Relaxed surfaces of Bi4Se3 (R-3m)

Miller indices refer to the conventional cell with roughly a = 4.3 Å, c = 40.0 Å. A slab's termination, or an adsorbate's site, needn't be the most stable one. Unless it was free, the lattice is the bulk crystal's, which may come from another functional.

A (0001) slab with N added as an adsorbate (Bi12NSe9), relaxed in RPBE with the first 15 atoms held:
22
Lattice="0 7.3947 0 -6.404 3.6973 0 0 0 25.5472" pbc="T T F"
Se 0 0 5.874
Se -2.135 3.697 5.874
Se -4.269 7.395 5.874
Bi -4.269 2.465 7.408
Bi 0 2.465 7.408
Bi -2.135 6.162 7.408
Se -2.135 1.232 9.385
Se -4.269 4.93 9.385
Se 0 4.93 9.385
Bi 0 0 11.25
Bi -2.135 3.697 11.25
Bi -4.269 7.395 11.25
Se -4.269 2.465 12.791
Se 0 2.465 12.791
Se -2.135 6.162 12.791
Bi -0.076 4.524 17.062
Bi -3.46 4.181 17.291
Bi -2.095 1.372 18.297
Bi -4.929 6.532 19.141
Bi -5.37 10.072 19.267
N -3.806 8.413 19.644
Bi -1.544 3.972 19.778

A (0001) slab with N added as an adsorbate (Bi12NSe9), relaxed in RPBE with the first 15 atoms held:
22
Lattice="0 7.3947 0 -6.404 3.6973 0 0 0 25.5472" pbc="T T F"
Bi 0 0 3.475
Bi -2.135 3.697 3.475
Bi -4.269 7.395 3.475
Bi -2.135 1.232 5.263
Bi -4.269 4.93 5.263
Bi 0 4.93 5.263
Se -4.269 2.465 10.257
Se 0 2.465 10.257
Se -2.135 6.162 10.257
Bi 0 0 11.797
Bi -2.135 3.697 11.797
Bi -4.269 7.395 11.797
Se -2.135 1.232 13.662
Se -4.269 4.93 13.662
Se 0 4.93 13.662
Bi -2.161 6.029 15.572
Bi -4.243 9.726 15.572
Bi 0 2.468 15.953
Se -2.234 3.734 17.207
Se -4.17 7.432 17.207
Se 0 6.778 17.55
N 0 1.149 17.716

A (0001) slab with N added as an adsorbate (Bi12NSe9), relaxed in RPBE with the first 15 atoms held:
22
Lattice="0 7.3947 0 -6.404 3.6973 0 0 0 25.5472" pbc="T T F"
Se 0 0 5.874
Se -2.135 3.697 5.874
Se -4.269 7.395 5.874
Bi -4.269 2.465 7.408
Bi 0 2.465 7.408
Bi -2.135 6.162 7.408
Se -2.135 1.232 9.385
Se -4.269 4.93 9.385
Se 0 4.93 9.385
Bi 0 0 11.25
Bi -2.135 3.697 11.25
Bi -4.269 7.395 11.25
Se -4.269 2.465 12.791
Se 0 2.465 12.791
Se -2.135 6.162 12.791
Bi -3.066 4.709 17.549
Bi -5.611 7.695 17.549
Bi -2.445 1.411 17.619
Bi -5.286 3.052 19.045
N -3.34 1.929 19.674
Bi -1.501 3.445 19.872
Bi -3.734 6.972 19.872

A (0001) slab with N added as an adsorbate (Bi12NSe9), relaxed in RPBE with the first 15 atoms held:
22
Lattice="0 7.3947 0 -6.404 3.6973 0 0 0 25.5472" pbc="T T F"
Se 0 0 5.874
Se -2.135 3.697 5.874
Se -4.269 7.395 5.874
Bi -4.269 2.465 7.408
Bi 0 2.465 7.408
Bi -2.135 6.162 7.408
Se -2.135 1.232 9.385
Se -4.269 4.93 9.385
Se 0 4.93 9.385
Bi 0 0 11.25
Bi -2.135 3.697 11.25
Bi -4.269 7.395 11.25
Se -4.269 2.465 12.791
Se 0 2.465 12.791
Se -2.135 6.162 12.791
Bi -5.889 8.33 17.251
Bi -1.845 1.422 17.92
Bi -4.289 4.584 17.92
N -1.063 5.544 18.491
Bi -4.167 7.336 19.473
Bi -1.98 3.914 19.764
Bi -0.111 7.153 19.764

A (0001) slab with N added as an adsorbate (Bi12NSe9), relaxed in RPBE with the first 15 atoms held:
22
Lattice="0 7.3947 0 -6.404 3.6973 0 0 0 25.5472" pbc="T T F"
Se 0 0 5.874
Se -2.135 3.697 5.874
Se -4.269 7.395 5.874
Bi -4.269 2.465 7.408
Bi 0 2.465 7.408
Bi -2.135 6.162 7.408
Se -2.135 1.232 9.385
Se -4.269 4.93 9.385
Se 0 4.93 9.385
Bi 0 0 11.25
Bi -2.135 3.697 11.25
Bi -4.269 7.395 11.25
Se -4.269 2.465 12.791
Se 0 2.465 12.791
Se -2.135 6.162 12.791
Bi -4.138 5.452 16.969
Bi -0.047 5.71 17.593
Bi -1.752 1.78 17.698
N -5.885 5.745 18.408
Bi -4.511 7.589 19.097
Bi -2.369 4.376 19.188
Bi -0.101 0.366 19.822

A (0001) slab with H added as an adsorbate (Bi12HSe9), relaxed in RPBE with the first 15 atoms held:
22
Lattice="0 7.3947 0 -6.404 3.6973 0 0 0 25.5472" pbc="T T F"
Se 0 0 5.874
Se -2.135 3.697 5.874
Se -4.269 7.395 5.874
Bi -4.269 2.465 7.408
Bi 0 2.465 7.408
Bi -2.135 6.162 7.408
Se -2.135 1.232 9.385
Se -4.269 4.93 9.385
Se 0 4.93 9.385
Bi 0 0 11.25
Bi -2.135 3.697 11.25
Bi -4.269 7.395 11.25
Se -4.269 2.465 12.791
Se 0 2.465 12.791
Se -2.135 6.162 12.791
H -3.989 2.807 16.715
Bi -2.675 2.039 17.754
Bi -4.962 5.635 18.023
Bi -0.536 5.911 18.011
Bi -2.721 4.414 19.676
Bi -4.762 8.291 19.673
Bi -6.297 4.117 20.239

A (0001) slab with H added as an adsorbate (Bi12HSe9), relaxed in RPBE with the first 15 atoms held:
22
Lattice="0 7.3947 0 -6.404 3.6973 0 0 0 25.5472" pbc="T T F"
Se 0 0 5.874
Se -2.135 3.697 5.874
Se -4.269 7.395 5.874
Bi -4.269 2.465 7.408
Bi 0 2.465 7.408
Bi -2.135 6.162 7.408
Se -2.135 1.232 9.385
Se -4.269 4.93 9.385
Se 0 4.93 9.385
Bi 0 0 11.25
Bi -2.135 3.697 11.25
Bi -4.269 7.395 11.25
Se -4.269 2.465 12.791
Se 0 2.465 12.791
Se -2.135 6.162 12.791
Bi -2.774 1.602 17.769
Bi 0 4.191 17.769
Bi -3.63 5.299 17.769
Bi 0 0 17.917
H 0 0 19.742
Bi -2.135 3.697 19.837
Bi -4.269 7.395 19.837

A (0001) slab with H added as an adsorbate (Bi12HSe9), relaxed in RPBE with the first 15 atoms held:
22
Lattice="0 7.3947 0 -6.404 3.6973 0 0 0 25.5472" pbc="T T F"
Bi 0 0 3.475
Bi -2.135 3.697 3.475
Bi -4.269 7.395 3.475
Bi -2.135 1.232 5.263
Bi -4.269 4.93 5.263
Bi 0 4.93 5.263
Se -4.269 2.465 10.257
Se 0 2.465 10.257
Se -2.135 6.162 10.257
Bi 0 0 11.797
Bi -2.135 3.697 11.797
Bi -4.269 7.395 11.797
Se -2.135 1.232 13.662
Se -4.269 4.93 13.662
Se 0 4.93 13.662
Bi -4.207 2.429 15.568
Bi -0.04 2.531 15.623
Bi -2.212 6.164 15.623
Se -2.183 3.728 17.135
Se -4.32 7.421 17.135
Se -0.401 0.231 17.513
H -1.529 0.883 18.254

A (0001) slab with H added as an adsorbate (Bi12HSe9), relaxed in RPBE with the first 15 atoms held:
22
Lattice="0 7.3947 0 -6.404 3.6973 0 0 0 25.5472" pbc="T T F"
Se 0 0 5.874
Se -2.135 3.697 5.874
Se -4.269 7.395 5.874
Bi -4.269 2.465 7.408
Bi 0 2.465 7.408
Bi -2.135 6.162 7.408
Se -2.135 1.232 9.385
Se -4.269 4.93 9.385
Se 0 4.93 9.385
Bi 0 0 11.25
Bi -2.135 3.697 11.25
Bi -4.269 7.395 11.25
Se -4.269 2.465 12.791
Se 0 2.465 12.791
Se -2.135 6.162 12.791
Bi -4.271 4.997 17.339
Bi -6.403 8.694 17.339
Bi -2.135 1.301 19.412
Bi -5.754 3.389 19.421
Bi -2.135 4.517 19.42
Bi -4.919 7.087 19.421
H -2.135 1.302 21.233
